Relaxed point defects in SrY2O4 (Pnma)

Each is one defect in a periodic cell, named by the atoms that it adds and removes. Nearby atoms may have rearranged, and its site needn't be the most stable one. Unless it was free, the lattice is the bulk crystal's, which may come from another functional.

Y in place of one O atom (O47Sr12Y25, charge +5), loosely relaxed in r2SCAN+rVV10:
84
Lattice="10.0141 0 0 0 10.2106 0 0 0 11.8798" pbc="T T T"
O 1.303 5.958 0.151
O 1.34 2.623 0.263
O 1.339 9.287 0.259
O 4.317 2.528 0.919
O 4.316 9.385 0.919
O 4.277 5.957 0.96
Y 5.891 0.851 1.273
Y 5.798 4.256 1.315
Y 9.29 5.957 1.301
Y 5.798 7.657 1.317
Y 9.234 2.624 1.382
Y 9.233 9.287 1.38
Sr 2.702 0.851 1.847
Sr 2.507 4.268 1.791
Sr 2.505 7.644 1.79
O 7.162 2.559 2.122
O 7.169 5.957 2.055
O 7.163 9.353 2.123
O 0.078 0.848 2.387
O 9.893 4.287 2.625
O 9.89 7.626 2.628
O 4.968 0.851 3.418
O 4.957 4.239 3.392
O 4.959 7.675 3.395
O 2.219 2.559 3.854
O 2.149 5.955 3.887
O 2.218 9.352 3.855
Sr 7.47 0.847 4.11
Sr 7.503 4.332 4.058
Sr 7.505 7.58 4.064
Y 0.819 0.851 4.321
Y 4.294 2.574 4.598
Y 0.848 4.259 4.63
Y 4.278 5.957 4.587
Y 0.848 7.65 4.632
Y 4.293 9.338 4.6
O 9.356 2.436 4.907
O 9.364 9.478 4.923
O 9.33 5.952 5.122
O 6.283 5.956 5.742
O 6.521 2.611 5.86
O 6.528 9.3 5.867
O 3.751 4.272 6.133
O 3.75 7.643 6.134
O 3.717 0.852 6.236
Y 8.62 2.852 6.89
O 0.604 4.025 6.893
O 0.608 7.864 6.893
Y 8.636 9.058 6.909
Y 5.739 0.85 7.295
Y 5.713 4.342 7.299
Y 5.715 7.573 7.298
Y 9.259 5.951 7.359
O 8.205 0.855 7.747
Sr 2.755 2.787 7.693
Sr 2.483 5.957 7.743
Sr 2.746 9.128 7.694
O 7.791 4.388 8.141
O 7.793 7.519 8.142
Y 0.486 0.867 8.215
O 5.142 2.546 8.496
O 4.963 5.957 8.521
O 5.14 9.366 8.497
O 0.269 5.954 9.266
O 2.478 0.855 9.441
O 9.99 2.413 9.392
O 9.994 9.505 9.369
O 2.859 4.222 9.752
O 2.858 7.691 9.751
Sr 7.543 2.579 10.172
Sr 7.456 5.956 10.185
Sr 7.544 9.335 10.173
Y 4.226 2.586 10.574
Y 0.766 4.255 10.558
Y 4.125 5.957 10.604
Y 0.764 7.66 10.551
Y 4.227 9.326 10.574
O 5.71 0.851 10.89
O 5.686 4.241 10.941
O 5.687 7.672 10.941
Y 0.794 0.851 11.057
O 8.763 4.239 11.665
O 8.763 7.674 11.662
O 8.694 0.849 11.752

Y in place of one O atom (O47Sr12Y25, charge -1, atomic moments summing to 1.6 μB), loosely relaxed in r2SCAN+rVV10:
84
Lattice="10.0141 0 0 0 10.2106 0 0 0 11.8798" pbc="T T T"
O 1.253 5.955 0.2
O 1.224 2.611 0.344
O 1.224 9.3 0.342
O 4.291 2.551 0.895
O 4.263 5.956 0.898
O 4.292 9.36 0.894
Y 5.888 0.849 1.247
Y 5.813 4.259 1.279
Y 9.254 5.955 1.298
Y 5.812 7.651 1.279
Y 9.215 2.593 1.443
Y 9.215 9.318 1.442
Sr 2.581 0.852 1.824
Sr 2.494 4.267 1.775
Sr 2.491 7.645 1.776
O 7.113 2.576 2.141
O 7.14 5.956 2.067
O 7.113 9.334 2.142
O 9.857 0.85 2.621
O 9.863 4.3 2.62
O 9.871 7.611 2.616
O 4.9 0.853 3.258
O 4.907 4.267 3.299
O 4.905 7.646 3.298
O 2.181 2.569 3.824
O 2.146 5.955 3.816
O 2.181 9.345 3.828
Sr 7.521 4.283 4.132
Sr 7.52 7.628 4.133
Sr 7.55 0.851 4.162
Y 4.327 2.548 4.533
Y 4.329 9.366 4.531
Y 0.863 0.852 4.647
Y 0.816 4.26 4.637
Y 4.272 5.956 4.556
Y 0.815 7.654 4.637
O 9.278 2.577 4.963
O 9.278 5.958 5.023
O 9.278 9.336 4.962
O 6.342 2.578 5.704
O 6.323 5.958 5.697
O 6.342 9.333 5.705
O 3.857 0.852 5.987
O 3.807 4.319 6.052
O 3.809 7.595 6.051
O 0.749 4.327 6.883
O 0.749 7.587 6.884
Y 5.757 0.851 7.238
Y 9.098 2.628 7.161
Y 5.807 4.277 7.231
Y 5.806 7.634 7.233
Y 9.094 9.283 7.161
Y 9.226 5.957 7.276
Sr 2.74 2.775 7.459
Sr 2.739 9.137 7.455
Sr 2.518 5.956 7.714
O 7.795 0.852 8.039
O 7.834 4.313 8.117
O 7.832 7.599 8.12
Y 1.196 0.853 8.363
O 5.095 2.571 8.467
O 5.074 5.955 8.466
O 5.092 9.342 8.466
O 9.956 2.463 9.438
O 0.087 5.956 9.356
O 9.956 9.449 9.435
O 2.837 4.255 9.784
O 2.838 7.656 9.783
O 2.778 0.853 10.089
Sr 7.503 2.546 10.073
Sr 7.509 5.955 10.113
Sr 7.504 9.366 10.075
Y 4.189 2.557 10.534
Y 4.186 5.957 10.536
Y 0.722 7.687 10.55
Y 4.189 9.357 10.533
Y 0.722 4.226 10.55
O 5.717 0.851 10.893
O 5.721 4.264 10.92
O 5.723 7.648 10.918
Y 0.612 0.851 10.984
O 8.708 4.24 11.704
O 8.708 7.671 11.704
O 8.554 0.85 11.843

Y in place of one O atom (O47Sr12Y25, charge -3, atomic moments summing to 1.3 μB), loosely relaxed in r2SCAN+rVV10:
84
Lattice="10.0141 0 0 0 10.2106 0 0 0 11.8798" pbc="T T T"
O 1.307 2.6 0.18
O 1.282 5.955 0.214
O 1.307 9.311 0.183
O 4.26 5.955 0.983
O 4.278 2.606 1.054
O 4.28 9.301 1.052
Y 9.307 2.537 1.285
Y 9.257 5.955 1.295
Y 9.308 9.374 1.287
Y 5.769 0.85 1.422
Y 5.805 4.258 1.383
Y 5.806 7.651 1.385
Sr 2.474 0.85 1.697
Sr 2.491 4.264 1.803
Sr 2.494 7.648 1.804
O 7.18 2.558 2.068
O 7.151 5.954 2.117
O 7.18 9.353 2.068
O 9.908 4.266 2.521
O 9.904 7.644 2.524
O 9.953 0.851 2.553
O 4.902 4.247 3.437
O 4.902 7.666 3.438
O 4.968 0.851 3.523
O 2.146 2.636 3.737
O 2.146 9.276 3.737
O 2.141 5.956 3.815
Sr 7.652 0.851 4.115
Sr 7.47 4.262 4.176
Sr 7.473 7.651 4.176
Y 0.762 4.266 4.576
Y 0.764 7.648 4.577
Y 0.949 0.852 4.658
Y 4.189 2.543 4.72
Y 4.243 5.956 4.664
Y 4.19 9.37 4.723
O 9.323 2.601 4.933
O 9.215 5.954 4.944
O 9.326 9.314 4.934
O 6.368 2.65 5.687
O 6.37 9.26 5.683
O 3.045 0.853 5.825
O 6.268 5.957 5.786
O 3.67 4.319 6.188
O 3.666 7.588 6.185
O 0.61 4.337 6.807
O 0.607 7.578 6.808
O 0.54 0.854 6.853
Y 6.301 0.849 7.055
Y 9.097 2.517 7.204
Y 9.11 5.956 7.22
Y 9.101 9.397 7.205
Y 5.693 4.197 7.33
Y 5.69 7.719 7.33
Sr 2.185 2.722 7.586
Sr 2.188 9.187 7.587
Sr 2.447 5.955 7.745
O 7.822 4.268 8.05
O 7.821 7.645 8.046
Y 3.971 0.85 8.08
O 8 0.85 8.405
O 5.149 5.957 8.56
O 5.435 2.494 8.739
O 5.442 9.42 8.743
O 0.146 2.606 9.258
O 0.117 5.956 9.273
O 0.148 9.304 9.259
O 2.891 4.324 9.792
O 2.893 7.59 9.793
Sr 7.521 5.956 10.084
Sr 7.526 2.53 10.163
Sr 7.53 9.382 10.163
Y 0.878 0.851 10.429
Y 0.766 4.258 10.546
Y 0.767 7.654 10.547
Y 4.229 5.956 10.595
Y 4.205 2.612 10.686
Y 4.21 9.302 10.685
O 5.772 4.305 11.044
O 5.773 7.607 11.047
O 5.77 0.852 11.108
O 8.849 0.85 11.659
O 8.764 4.269 11.654
O 8.765 7.642 11.655

Y in place of one O atom (O47Sr12Y25, charge +2, atomic moments summing to 0.7 μB), relaxed in r2SCAN+rVV10:
84
Lattice="10.0141 0 0 0 10.2106 0 0 0 11.8798" pbc="T T T"
O 1.324 5.947 0.197
O 1.335 2.61 0.305
O 1.342 9.301 0.324
O 4.294 2.534 0.918
O 4.281 5.954 0.946
O 4.298 9.377 0.917
Y 5.845 0.85 1.256
Y 5.799 4.25 1.299
Y 9.279 5.952 1.287
Y 5.802 7.66 1.294
Y 9.256 2.593 1.398
Y 9.257 9.315 1.411
Sr 2.51 4.265 1.791
Sr 2.517 7.639 1.798
Sr 2.621 0.849 1.932
O 7.144 2.559 2.082
O 7.155 5.954 2.053
O 7.142 9.352 2.081
O 10.011 0.855 2.507
O 9.969 7.602 2.549
O 9.958 4.301 2.555
O 4.949 0.853 3.377
O 4.95 4.24 3.389
O 4.944 7.671 3.383
O 2.205 2.537 3.904
O 2.169 5.958 3.868
O 2.206 9.38 3.907
Sr 7.486 0.858 4.051
Sr 7.491 4.327 4.065
Sr 7.484 7.581 4.059
Y 0.772 0.854 4.568
Y 4.298 2.554 4.621
Y 0.826 4.273 4.595
Y 4.277 5.956 4.603
Y 0.824 7.646 4.593
Y 4.304 9.36 4.619
O 9.245 9.319 4.723
O 9.255 2.598 4.753
O 9.276 5.964 5.027
O 6.278 5.958 5.733
O 6.544 9.33 5.845
O 6.556 2.584 5.857
O 3.759 4.258 6.133
O 3.758 7.654 6.133
O 3.904 0.851 6.16
Y 8.746 2.759 6.828
O 0.608 4.175 6.825
O 0.595 7.775 6.827
Y 8.717 9.164 6.794
Y 5.794 0.853 7.348
Y 5.743 4.307 7.295
Y 9.231 5.966 7.302
Y 5.739 7.603 7.298
Sr 2.662 2.689 7.648
Sr 2.668 9.227 7.641
Sr 2.477 5.956 7.741
O 7.967 0.841 8.107
O 7.814 4.344 8.108
O 7.812 7.583 8.109
Y 0.261 0.83 8.359
O 5.109 2.566 8.498
O 5.019 5.955 8.513
O 5.104 9.348 8.493
O 0.225 5.958 9.279
O 0.021 2.583 9.397
O 0.024 9.336 9.476
O 2.695 0.848 9.69
O 2.863 4.24 9.762
O 2.865 7.671 9.764
Sr 7.568 2.575 10.127
Sr 7.498 5.956 10.141
Sr 7.575 9.333 10.131
Y 4.206 2.559 10.547
Y 4.21 9.351 10.544
Y 0.772 4.267 10.576
Y 4.167 5.955 10.58
Y 0.779 7.629 10.593
O 5.721 0.851 10.9
O 5.709 4.25 10.938
O 5.709 7.658 10.936
Y 0.872 0.837 11.038
O 8.752 0.853 11.747
O 8.757 4.249 11.674
O 8.754 7.655 11.687

Y in place of one O atom (O47Sr12Y25, charge +4, atomic moments summing to 0.6 μB), relaxed in r2SCAN+rVV10:
84
Lattice="10.0141 0 0 0 10.2106 0 0 0 11.8798" pbc="T T T"
O 1.309 5.958 0.166
O 1.334 2.63 0.299
O 1.334 9.282 0.296
O 4.304 2.53 0.905
O 4.277 5.957 0.945
O 4.304 9.384 0.906
Y 5.871 0.851 1.25
Y 5.796 4.255 1.304
Y 9.278 5.956 1.289
Y 5.796 7.658 1.306
Y 9.234 2.621 1.418
Y 9.234 9.291 1.417
Sr 2.511 4.273 1.795
Sr 2.51 7.64 1.794
Sr 2.682 0.851 1.901
O 7.143 2.559 2.107
O 7.157 5.957 2.052
O 7.143 9.353 2.108
O 0.063 0.85 2.433
O 9.919 4.306 2.599
O 9.918 7.607 2.6
O 4.954 0.851 3.385
O 4.947 4.241 3.383
O 4.948 7.673 3.384
O 2.214 2.544 3.891
O 2.157 5.956 3.883
O 2.213 9.368 3.891
Sr 7.46 0.849 4.086
Sr 7.498 4.332 4.063
Sr 7.5 7.581 4.066
Y 0.792 0.851 4.439
Y 4.308 2.564 4.601
Y 0.836 4.265 4.613
Y 4.28 5.956 4.592
Y 0.836 7.645 4.613
Y 4.307 9.349 4.602
O 9.287 2.51 4.819
O 9.289 9.402 4.825
O 9.309 5.955 5.083
O 6.281 5.956 5.734
O 6.544 2.604 5.862
O 6.546 9.308 5.865
O 3.763 4.266 6.131
O 3.762 7.647 6.132
O 3.843 0.851 6.199
Y 8.694 2.807 6.872
O 0.613 4.091 6.867
O 0.615 7.812 6.867
Y 8.702 9.103 6.881
Y 5.786 0.85 7.312
Y 5.731 4.327 7.293
Y 9.261 5.953 7.332
Y 5.732 7.586 7.293
Sr 2.727 2.745 7.627
Sr 2.723 9.167 7.629
Sr 2.484 5.956 7.744
O 8.171 0.853 7.841
O 7.813 4.358 8.104
O 7.814 7.551 8.104
Y 0.478 0.858 8.358
O 5.121 2.551 8.488
O 4.999 5.957 8.519
O 5.121 9.361 8.488
O 0.237 5.955 9.282
O 9.98 9.436 9.437
O 2.513 0.853 9.527
O 9.978 2.477 9.453
O 2.852 4.225 9.735
O 2.852 7.688 9.734
Sr 7.552 2.583 10.171
Sr 7.47 5.956 10.155
Sr 7.552 9.331 10.171
Y 4.212 2.581 10.549
Y 4.212 9.331 10.549
Y 0.766 4.262 10.571
Y 4.136 5.957 10.586
Y 0.764 7.652 10.568
O 5.708 0.851 10.875
O 5.688 4.245 10.931
O 5.688 7.668 10.931
Y 0.797 0.852 11.126
O 8.749 4.244 11.678
O 8.749 7.669 11.675
O 8.694 0.85 11.772

Y in place of one O atom (O47Sr12Y25, charge -2, atomic moments summing to 0.7 μB), loosely relaxed in r2SCAN+rVV10:
84
Lattice="10.0141 0 0 0 10.2106 0 0 0 11.8798" pbc="T T T"
O 1.288 2.563 0.183
O 1.28 5.956 0.22
O 1.288 9.348 0.185
O 4.261 2.582 1.02
O 4.256 5.956 0.98
O 4.263 9.326 1.019
Y 9.293 2.542 1.296
Y 9.25 5.956 1.296
Y 9.293 9.369 1.297
Y 5.76 0.85 1.422
Y 5.792 4.259 1.391
Y 5.794 7.651 1.392
Sr 2.449 0.85 1.731
Sr 2.486 4.261 1.802
Sr 2.488 7.651 1.803
O 7.165 2.555 2.063
O 7.14 5.954 2.111
O 7.166 9.356 2.064
O 9.898 4.264 2.524
O 9.895 7.647 2.527
O 9.938 0.851 2.56
O 4.886 4.242 3.431
O 4.887 7.67 3.432
O 4.955 0.851 3.513
O 2.141 2.625 3.743
O 2.141 9.287 3.743
O 2.135 5.956 3.816
Sr 7.652 0.85 4.101
Sr 7.473 4.265 4.174
Sr 7.475 7.648 4.174
Y 0.762 4.265 4.573
Y 0.763 7.648 4.575
Y 0.943 0.852 4.676
Y 4.189 2.54 4.723
Y 4.237 5.956 4.658
Y 4.189 9.372 4.723
O 9.325 2.593 4.95
O 9.328 9.321 4.95
O 9.221 5.954 4.954
O 6.379 2.647 5.68
O 6.379 9.264 5.678
O 3.044 0.85 5.846
O 6.269 5.957 5.777
O 3.673 4.314 6.193
O 3.67 7.595 6.191
O 0.625 4.328 6.812
O 0.619 7.586 6.813
O 0.543 0.853 6.877
Y 6.307 0.85 7.04
Y 9.106 2.529 7.208
Y 9.127 5.955 7.227
Y 9.108 9.383 7.208
Y 5.708 4.208 7.317
Y 5.707 7.707 7.316
Sr 2.201 2.734 7.601
Sr 2.202 9.177 7.601
Sr 2.461 5.956 7.744
O 7.836 7.644 8.05
Y 3.986 0.85 8.111
O 7.837 4.268 8.055
O 8.017 0.85 8.403
O 5.154 5.957 8.558
O 5.46 2.502 8.721
O 5.467 9.412 8.723
O 0.168 2.611 9.254
O 0.136 5.956 9.279
O 0.169 9.3 9.253
O 2.902 4.313 9.799
O 2.903 7.601 9.799
Sr 7.529 5.956 10.086
Sr 7.534 2.543 10.152
Sr 7.537 9.37 10.153
Y 0.787 0.851 10.436
Y 0.774 4.262 10.558
Y 4.23 5.957 10.596
Y 0.775 7.65 10.559
Y 4.255 2.649 10.66
Y 4.259 9.265 10.659
O 5.77 4.305 11.041
O 5.771 7.608 11.042
O 5.694 0.852 11.087
O 8.821 0.85 11.646
O 8.768 4.266 11.649
O 8.769 7.646 11.65

Y in place of one Sr atom (O96Sr23Y49, charge +1), loosely relaxed in r2SCAN+rVV10:
168
Lattice="-10.0141 -10.2106 0 10.0141 -10.2106 0 -10.0141 0 11.8798" pbc="T T T"
O 1.277 -14.469 0.218
O 1.272 -11.063 0.222
O 1.272 -7.656 0.222
O 1.277 -4.25 0.218
O 1.356 -17.98 0.288
O -8.658 -10.95 0.288
O -5.742 -14.47 0.928
O 4.272 -14.461 0.928
O 4.277 -11.061 0.928
O 4.277 -7.659 0.928
O -5.866 -10.954 0.976
O -5.867 -7.766 0.976
Y -0.75 -17.872 1.319
Y -4.213 -16.171 1.327
Y -0.756 -14.461 1.316
Y -4.219 -12.773 1.342
Y 5.801 -12.76 1.327
Y -0.766 -11.061 1.312
Y -4.224 -9.36 1.334
Y 5.803 -9.36 1.33
Y -0.766 -7.659 1.312
Y -4.219 -5.947 1.342
Y -0.756 -4.259 1.316
Y -0.75 -0.848 1.319
Y -7.602 -9.36 1.713
Sr 2.497 -16.146 1.783
Sr -7.517 -12.785 1.783
Sr 2.491 -12.755 1.776
Sr 2.488 -9.36 1.777
Sr 2.491 -5.964 1.776
O -2.85 -17.882 2.105
O -2.879 -14.458 2.078
O -2.892 -11.071 2.079
O 7.164 -11.049 2.105
O -2.892 -7.65 2.079
O -2.88 -4.263 2.078
O -9.897 -9.36 2.457
O -0.112 -16.168 2.556
O -0.13 -12.763 2.567
O -0.14 -9.36 2.57
O -0.13 -5.958 2.567
O -0.112 -2.552 2.556
O -5.123 -16.17 3.373
O -5.145 -12.767 3.361
O -5.116 -9.36 3.377
O 4.891 -9.36 3.38
O -5.145 -5.953 3.361
O -5.123 -2.55 3.373
O -7.853 -11 3.705
O -7.853 -7.719 3.706
O -7.88 -14.457 3.845
O 2.134 -14.473 3.845
O 2.13 -11.062 3.851
O 2.13 -7.658 3.851
Sr -2.515 -16.169 4.161
Sr -2.514 -12.764 4.164
Sr -12.566 -9.36 4.2
Sr -2.521 -9.36 4.161
Sr -2.514 -5.955 4.164
Sr -2.515 -2.551 4.161
Y -5.77 -17.868 4.624
Y -5.765 -14.469 4.623
Y -9.212 -12.76 4.597
Y 0.794 -12.766 4.611
Y -5.767 -11.058 4.604
Y 4.244 -11.062 4.624
Y -9.194 -9.36 4.611
Y 0.786 -9.36 4.614
Y -5.767 -7.662 4.604
Y -9.212 -5.959 4.598
Y 0.794 -5.954 4.611
Y -5.765 -4.251 4.623
O -0.728 -14.487 5.002
O -0.742 -11.067 5.015
O -10.729 -11.037 4.977
O -10.729 -7.683 4.977
O -0.742 -7.652 5.015
O -0.728 -4.233 5.002
O -3.725 -17.87 5.724
O -3.73 -14.463 5.713
O -13.739 -11.061 5.724
O -3.739 -11.063 5.708
O -3.739 -7.657 5.708
O -3.73 -4.257 5.713
O -6.293 -12.752 6.148
O -6.301 -9.36 6.142
O -6.292 -5.967 6.148
O -6.274 -16.164 6.164
O 3.74 -9.36 6.165
O -6.274 -2.556 6.164
O -9.271 -12.754 6.847
O -9.271 -5.966 6.847
O -9.27 -16.163 6.861
O 0.744 -12.767 6.861
O -9.263 -9.36 6.858
O 0.742 -9.36 6.871
Y -4.244 -9.36 7.249
Y -4.24 -16.165 7.26
Y -10.799 -14.463 7.257
Y -0.785 -14.467 7.257
Y -4.244 -12.761 7.253
Y -10.797 -11.059 7.257
Y -0.786 -11.064 7.262
Y -14.265 -9.36 7.275
Y -10.797 -7.661 7.257
Y -0.786 -7.655 7.262
Y -4.244 -5.958 7.253
Y -4.24 -2.554 7.26
Sr -7.487 -17.867 7.711
Sr -7.491 -14.463 7.716
Sr -7.491 -11.06 7.729
Sr 2.527 -11.063 7.711
Sr -7.491 -7.659 7.729
Sr -7.491 -4.257 7.716
O -12.135 -12.763 8.028
O -2.127 -12.766 8.023
O -12.139 -9.359 8.02
O -2.126 -9.36 8.028
O -12.135 -5.956 8.028
O -2.127 -5.953 8.023
O -4.88 -17.864 8.52
O -4.872 -14.466 8.515
O -14.894 -11.066 8.52
O -4.878 -11.059 8.504
O -4.878 -7.66 8.504
O -4.872 -4.254 8.515
O -9.881 -17.853 9.321
O -9.87 -14.474 9.307
O -9.879 -11.061 9.298
O 0.133 -11.076 9.321
O -9.879 -7.658 9.298
O -9.87 -4.245 9.307
O -7.134 -16.174 9.804
O -7.129 -12.766 9.792
O -17.154 -9.36 9.766
O -7.13 -9.359 9.795
O -7.129 -5.953 9.792
O -7.134 -2.545 9.804
Sr -12.497 -14.466 10.097
Sr -12.504 -11.06 10.099
Sr -2.486 -11.061 10.095
Sr -12.504 -7.661 10.099
Sr -2.486 -7.659 10.095
Sr -12.497 -4.254 10.097
Y -9.257 -19.57 10.527
Y -9.241 -16.148 10.555
Y -5.793 -14.466 10.557
Y -9.248 -12.756 10.557
Y -5.789 -11.06 10.555
Y -15.824 -11.049 10.561
Y -9.252 -9.36 10.558
Y -15.824 -7.67 10.561
Y -5.789 -7.659 10.555
Y -9.248 -5.963 10.557
Y -5.793 -4.253 10.557
Y -9.241 -2.571 10.555
O -4.251 -12.768 10.957
O -14.304 -12.73 10.986
O -14.29 -9.36 10.964
O -4.257 -9.36 10.957
O -14.304 -5.989 10.986
O -4.251 -5.952 10.957
O -11.284 -12.771 11.646
O -11.284 -5.949 11.646
O -11.253 -16.193 11.663
O -11.288 -9.36 11.65
O -1.261 -9.36 11.655
O -11.253 -2.527 11.663

Sr in place of one Y atom (O96Sr25Y47, charge -1), relaxed in r2SCAN+rVV10:
168
Lattice="-10.0141 -10.2106 0 10.0141 -10.2106 0 -10.0141 0 11.8798" pbc="T T T"
O 1.278 -17.868 0.193
O 1.27 -14.465 0.211
O -8.737 -11.062 0.193
O 1.271 -11.059 0.216
O 1.271 -7.66 0.216
O 1.27 -4.254 0.211
O -5.744 -14.467 0.91
O 4.27 -14.463 0.91
O -5.744 -11.064 0.913
O 4.261 -11.063 0.913
O -5.744 -7.656 0.913
O 4.261 -7.656 0.913
Y -0.762 -17.872 1.299
Y -4.218 -16.167 1.313
Y -0.766 -14.467 1.304
Y -4.209 -12.764 1.309
Y 5.796 -12.763 1.313
Y -0.763 -11.06 1.303
Y -4.228 -9.36 1.312
Y 5.8 -9.36 1.325
Y -0.763 -7.66 1.303
Y -4.209 -5.956 1.309
Y -0.766 -4.253 1.304
Y -0.762 -0.848 1.299
Sr 2.491 -16.163 1.763
Sr -7.523 -12.767 1.763
Sr 2.486 -12.763 1.774
Sr -7.558 -9.359 1.792
Sr 2.482 -9.359 1.76
Sr 2.485 -5.956 1.774
O -2.882 -17.867 2.069
O -2.878 -14.468 2.066
O -2.877 -11.058 2.076
O 7.132 -11.064 2.069
O -2.877 -7.662 2.076
O -2.878 -4.252 2.066
O -0.147 -16.161 2.549
O -10.168 -9.36 2.488
O -0.147 -2.559 2.549
O -0.134 -12.761 2.555
O -0.133 -9.36 2.558
O -0.134 -5.959 2.555
O -5.142 -16.166 3.356
O -5.078 -12.786 3.368
O -5.131 -9.36 3.36
O 4.869 -9.36 3.352
O -5.078 -5.933 3.368
O -5.142 -2.553 3.356
O -7.794 -11.228 3.735
O -7.794 -7.492 3.735
O -7.886 -14.491 3.836
O 2.128 -14.44 3.836
O 2.127 -11.058 3.834
O 2.127 -7.662 3.834
Sr -2.518 -12.768 4.146
Sr -2.518 -9.36 4.143
Sr -2.518 -5.951 4.146
Sr -2.526 -16.166 4.153
Sr -12.441 -9.36 4.162
Sr -2.526 -2.553 4.153
Y -5.766 -17.872 4.607
Y -5.775 -14.466 4.612
Y -9.239 -12.755 4.59
Y 0.788 -12.764 4.602
Y -5.76 -11.082 4.587
Y 4.248 -11.058 4.607
Y 0.792 -9.36 4.602
Y -5.76 -7.637 4.587
Y -9.239 -5.965 4.59
Y 0.788 -5.955 4.602
Y -5.775 -4.253 4.612
Sr -9.09 -9.36 4.665
O -0.745 -14.444 5.002
O -10.824 -11.166 5.049
O -0.743 -11.056 4.998
O -0.743 -7.663 4.998
O -10.824 -7.553 5.049
O -0.745 -4.275 5.002
O -3.756 -17.872 5.709
O -3.734 -14.471 5.71
O -13.77 -11.058 5.709
O -3.722 -11.062 5.708
O -3.722 -7.658 5.708
O -3.734 -4.249 5.71
O -6.311 -9.359 6.122
O 3.717 -9.359 6.148
O -6.284 -16.167 6.153
O -6.267 -12.766 6.157
O -6.267 -5.953 6.157
O -6.284 -2.552 6.153
O -9.274 -16.17 6.854
O -9.254 -12.767 6.863
O 0.74 -12.76 6.854
O 0.736 -9.36 6.852
O -9.253 -5.952 6.863
O -9.299 -9.36 7.062
Y -4.245 -16.171 7.247
Y -10.801 -14.456 7.249
Y -0.787 -14.474 7.249
Y -4.244 -12.766 7.243
Y -0.797 -11.062 7.246
Y -14.266 -9.359 7.239
Y -4.254 -9.359 7.231
Y -0.797 -7.657 7.246
Y -4.244 -5.953 7.243
Y -4.245 -2.548 7.247
Y -10.804 -11.058 7.269
Y -10.804 -7.662 7.269
Sr -7.498 -17.868 7.703
Sr -7.494 -14.462 7.703
Sr -7.497 -11.064 7.72
Sr 2.516 -11.062 7.703
Sr -7.497 -7.656 7.72
Sr -7.494 -4.257 7.703
O -12.152 -12.774 8.035
O -2.127 -12.765 8.016
O -12.168 -9.359 8.031
O -2.139 -9.359 8.011
O -2.127 -5.953 8.016
O -12.152 -5.945 8.035
O -4.891 -17.868 8.498
O -4.881 -14.464 8.498
O -14.905 -11.061 8.498
O -4.881 -11.057 8.494
O -4.881 -7.662 8.494
O -4.881 -4.255 8.498
O -9.887 -17.868 9.288
O -9.883 -14.466 9.296
O -9.929 -11.089 9.345
O 0.127 -11.061 9.288
O -9.929 -7.629 9.346
O -9.883 -4.253 9.296
O -7.138 -16.162 9.774
O -7.137 -12.759 9.781
O -17.154 -9.359 9.767
O -7.14 -9.359 9.79
O -7.137 -5.959 9.781
O -7.138 -2.556 9.774
Sr -12.5 -14.464 10.083
Sr -12.507 -11.063 10.09
Sr -2.489 -11.06 10.084
Sr -12.507 -7.657 10.09
Sr -2.489 -7.659 10.084
Sr -12.5 -4.256 10.083
Y -9.255 -19.57 10.544
Y -9.255 -16.169 10.545
Y -5.798 -14.464 10.541
Y -15.82 -11.061 10.544
Y -5.797 -11.059 10.547
Y -9.27 -9.359 10.53
Y -15.82 -7.658 10.544
Y -5.797 -7.66 10.547
Y -5.798 -4.255 10.541
Y -9.255 -2.55 10.545
Y -9.255 -12.77 10.561
Y -9.255 -5.949 10.561
O -14.285 -12.763 10.937
O -4.268 -12.76 10.939
O -14.289 -9.36 10.941
O -4.27 -9.36 10.947
O -14.285 -5.956 10.937
O -4.267 -5.959 10.939
O -11.291 -16.16 11.627
O -11.296 -9.36 11.647
O -1.283 -9.36 11.611
O -11.291 -2.559 11.627
O -11.299 -12.766 11.651
O -11.299 -5.953 11.651
